Relaxed crystal structures

CaBi3O4Cl3 (I4mm), relaxed in r2SCAN+rVV10:
{"group": "I4mm", "cell": {"a": 3.889, "c": 26.488}, "sites": [["Ca", "2a", 0, 0, 0], ["Bi", "2a", 0, 0, 0.2641], ["Bi", "2a", 0, 0, 0.4128], ["Bi", "2a", 0, 0, 0.6693], ["O", "4b", 0, 0.5, 0.2193], ["O", "4b", 0, 0.5, 0.4505], ["Cl", "2a", 0, 0, 0.1249], ["Cl", "2a", 0, 0, 0.5487], ["Cl", "2a", 0, 0, 0.8223]]}

BaBiO2Cl (P4/mmm), relaxed in r2SCAN+rVV10:
{"group": "P4/mmm", "cell": {"a": 4.001, "c": 13.041}, "sites": [["Cl", "1a", 0, 0, 0], ["Bi", "2h", 0.5, 0.5, 0.1482], ["O", "4i", 0, 0.5, 0.2282], ["Ba", "2g", 0, 0, 0.3442], ["Cl", "1d", 0.5, 0.5, 0.5]]}

BaBiO2Cl (Cmmm), relaxed in r2SCAN+rVV10:
{"group": "Cmmm", "cell": {"a": 5.661, "b": 13.239, "c": 5.854}, "sites": [["Bi", "4i", 0, 0.1718, 0], ["Ba", "4j", 0, 0.3615, 0.5], ["O", "8m", 0.25, 0.25, 0.2269], ["Cl", "2b", 0.5, 0, 0], ["Cl", "2d", 0, 0, 0.5]]}

BiTeClO2(TeO3) (Cm), relaxed in r2SCAN+rVV10:
{"group": "Cm", "cell": {"a": 6.472, "b": 5.916, "c": 8.508, "beta": 96.41}, "sites": [["Bi", "2a", 0, 0, 0], ["Te", "2a", 0.5112, 0, 0.2564], ["Te", "2a", 0.4009, 0, 0.768], ["O", "4b", 0.1568, 0.261, 0.1784], ["O", "4b", 0.0883, 0.2594, 0.814], ["O", "2a", 0.3398, 0, -0.0125], ["Cl", "2a", -0.2297, 0, 0.4969]]}

BaBi2O4Cl (P4/mmm), relaxed in r2SCAN+rVV10:
{"group": "P4/mmm", "cell": {"a": 3.906, "c": 9.794}, "sites": [["Ba", "1a", 0, 0, 0], ["Bi", "2h", 0.5, 0.5, 0.2993], ["O", "4i", 0, 0.5, 0.1899], ["Cl", "1b", 0, 0, 0.5]]}

PbBiO2Cl (P4/mmm), relaxed in r2SCAN+rVV10:
{"group": "P4/mmm", "cell": {"a": 3.92, "c": 12.443}, "sites": [["Cl", "1a", 0, 0, 0], ["Bi", "2h", 0.5, 0.5, 0.1551], ["O", "4i", 0, 0.5, 0.2414], ["Pb", "2g", 0, 0, 0.3536], ["Cl", "1d", 0.5, 0.5, 0.5]]}
